Relaxed structures from a DFT study of a free-standing 3.1 nm thick (111) film of Cu (Fm-3m); 15 atomic layers, with 9 N atoms/nm² adsorbed in an ordered layer on the top face

They can include metastable forms, forms that only their symmetry keeps from distorting, and reference structures, such as a clean host or a free molecule. Many lattices were held, and may come from another functional.

A film (30 Cu and 1 N atoms), relaxed in PBEsol:
31
Lattice="3.7926 2.1896 0 -1.2642 2.1896 0 0 0 43.9" pbc="T T F"
Cu 0.009 1.467 7.574
Cu 2.538 1.467 7.576
Cu 1.274 0.741 9.612
Cu 2.538 2.93 9.612
Cu 0.005 0.01 11.663
Cu 1.268 2.2 11.664
Cu 0.002 1.474 13.722
Cu 2.532 1.474 13.721
Cu 1.271 0.747 15.78
Cu 2.534 2.937 15.78
Cu 0.003 0.016 17.838
Cu 1.268 2.206 17.842
Cu -0.004 1.472 19.898
Cu 2.526 1.473 19.9
Cu 1.256 0.741 21.956
Cu 2.521 2.931 21.96
Cu 1.251 2.197 24.017
Cu 3.781 2.198 24.019
Cu -0.016 1.463 26.078
Cu 2.512 1.463 26.077
Cu 1.245 0.729 28.137
Cu 2.511 2.919 28.138
Cu 1.246 2.19 30.191
Cu 3.777 2.192 30.201
Cu 2.507 1.462 32.248
Cu -0.013 1.466 32.266
Cu 1.272 0.749 34.316
Cu 2.516 2.928 34.295
Cu 3.764 2.188 36.346
Cu 1.351 2.252 36.49
N 1.2 0.706 37.47

A film (30 Cu and 1 N atoms), relaxed in PBEsol:
31
Lattice="3.7926 2.1896 0 -1.2642 2.1896 0 0 0 43.9" pbc="T T F"
Cu 0.014 1.475 7.58
Cu 2.543 1.475 7.578
Cu 1.281 0.746 9.616
Cu 2.545 2.935 9.615
Cu 0.013 0.013 11.67
Cu 1.277 2.203 11.671
Cu 0.011 1.472 13.731
Cu 2.54 1.472 13.73
Cu 1.273 0.742 15.791
Cu 2.536 2.931 15.792
Cu 0 0.009 17.852
Cu 1.264 2.198 17.855
Cu -0.007 1.466 19.914
Cu 2.523 1.467 19.914
Cu 1.259 0.739 21.973
Cu 2.523 2.928 21.976
Cu 0.002 0.011 24.036
Cu 1.265 2.2 24.034
Cu 0.015 1.472 26.097
Cu 2.543 1.471 26.094
Cu 0.033 2.929 28.158
Cu 2.561 2.929 28.157
Cu -1.216 2.197 30.218
Cu 1.312 2.197 30.216
Cu 0.049 1.463 32.281
Cu 1.314 3.652 32.279
Cu 0.06 2.924 34.324
Cu 2.591 2.925 34.34
Cu 1.364 2.213 36.374
Cu 2.513 4.336 36.485
N 0.12 1.494 37.472

A film (30 Cu and 1 N atoms), relaxed in PBEsol:
31
Lattice="3.7926 2.1896 0 -1.2642 2.1896 0 0 0 43.9" pbc="T T F"
Cu 0.01 1.467 7.574
Cu 2.538 1.467 7.577
Cu 1.276 0.738 9.611
Cu 2.54 2.928 9.612
Cu 0.008 0.006 11.664
Cu 1.272 2.196 11.663
Cu 0.008 1.466 13.722
Cu 2.536 1.466 13.723
Cu 1.274 0.737 15.782
Cu 2.54 2.928 15.78
Cu 0.007 0.006 17.842
Cu 1.272 2.196 17.84
Cu 0.003 1.463 19.9
Cu 2.53 1.462 19.901
Cu 1.264 0.731 21.96
Cu 2.528 2.921 21.958
Cu 1.258 2.188 24.02
Cu 3.785 2.187 24.019
Cu -0.013 1.454 26.077
Cu 2.517 1.455 26.08
Cu 1.249 0.723 28.14
Cu 2.514 2.913 28.14
Cu 1.251 2.184 30.199
Cu 3.779 2.183 30.197
Cu -0.013 1.454 32.259
Cu 2.514 1.453 32.262
Cu 1.266 0.733 34.319
Cu 2.527 2.92 34.304
Cu 0.04 0.025 36.351
Cu 1.188 2.147 36.461
N 2.588 1.496 37.449

A film (30 Cu and 1 N atoms), relaxed in r2SCAN:
31
Lattice="3.7926 2.1896 0 -1.2642 2.1896 0 0 0 43.9" pbc="T T F"
Cu -0.001 1.461 7.514
Cu 2.526 1.46 7.514
Cu 1.263 0.731 9.561
Cu 2.527 2.92 9.561
Cu -0.001 0.001 11.623
Cu 1.263 2.191 11.622
Cu -0.002 1.46 13.689
Cu 2.525 1.459 13.69
Cu 1.264 0.731 15.757
Cu 2.528 2.921 15.756
Cu -0.001 0.001 17.829
Cu 1.264 2.191 17.827
Cu 0.001 1.462 19.899
Cu 2.528 1.461 19.899
Cu 1.264 0.731 21.971
Cu 2.528 2.921 21.968
Cu 0 0.001 24.034
Cu 1.266 2.192 24.035
Cu -0.001 1.461 26.096
Cu 2.528 1.461 26.1
Cu 1.264 0.731 28.159
Cu 2.529 2.921 28.16
Cu 0 0.001 30.22
Cu 1.264 2.191 30.221
Cu -0.001 1.461 32.287
Cu 2.525 1.459 32.289
Cu 2.533 2.923 34.336
Cu 1.27 0.735 34.356
Cu 0.042 0.026 36.395
Cu 1.188 2.147 36.515
N 2.59 1.497 37.502

A film (30 Cu and 1 N atoms), relaxed in PBEsol:
31
Lattice="3.7926 2.1896 0 -1.2642 2.1896 0 0 0 43.9" pbc="T T F"
Cu 0.021 1.48 7.587
Cu 2.549 1.48 7.586
Cu 1.286 0.751 9.623
Cu 2.55 2.94 9.623
Cu 0.017 0.018 11.676
Cu 1.281 2.208 11.677
Cu 0.013 1.476 13.738
Cu 2.542 1.476 13.736
Cu 1.274 0.744 15.797
Cu 2.537 2.932 15.798
Cu -0.004 0.006 17.857
Cu 1.26 2.196 17.859
Cu -0.017 1.458 19.917
Cu 2.512 1.458 19.918
Cu 1.236 0.722 21.976
Cu 2.501 2.912 21.979
Cu 1.22 2.172 24.036
Cu 3.75 2.173 24.038
Cu -0.064 1.431 26.099
Cu 2.465 1.431 26.097
Cu 1.18 0.69 28.158
Cu 2.445 2.88 28.16
Cu 1.163 2.14 30.214
Cu 3.694 2.141 30.224
Cu -0.11 1.405 32.292
Cu 2.412 1.4 32.273
Cu 1.164 0.68 34.344
Cu 2.408 2.858 34.322
Cu 3.641 2.111 36.377
Cu 1.227 2.176 36.522
N 1.076 0.63 37.501

A film (30 Cu and 1 N atoms), relaxed in r2SCAN:
31
Lattice="3.7926 2.1896 0 -1.2642 2.1896 0 0 0 43.9" pbc="T T F"
Cu -0.011 1.461 7.523
Cu 2.518 1.462 7.522
Cu 1.254 0.732 9.569
Cu 2.518 2.922 9.568
Cu 1.255 2.193 11.631
Cu 3.784 2.193 11.631
Cu -0.009 1.463 13.702
Cu 2.52 1.463 13.701
Cu 1.258 0.735 15.771
Cu 2.522 2.924 15.772
Cu 1.255 2.192 17.847
Cu 3.783 2.192 17.844
Cu -0.018 1.457 19.914
Cu 2.511 1.458 19.914
Cu 1.222 0.714 21.98
Cu 2.486 2.903 21.982
Cu 1.203 2.162 24.044
Cu 3.733 2.163 24.045
Cu -0.068 1.429 26.11
Cu 2.461 1.429 26.109
Cu 1.196 0.699 28.174
Cu 2.461 2.889 28.177
Cu 1.195 2.158 30.238
Cu 3.726 2.159 30.25
Cu -0.069 1.428 32.332
Cu 2.453 1.424 32.311
Cu 1.2 0.701 34.393
Cu 2.445 2.879 34.371
Cu 3.667 2.125 36.433
Cu 1.261 2.196 36.587
N 1.106 0.646 37.561
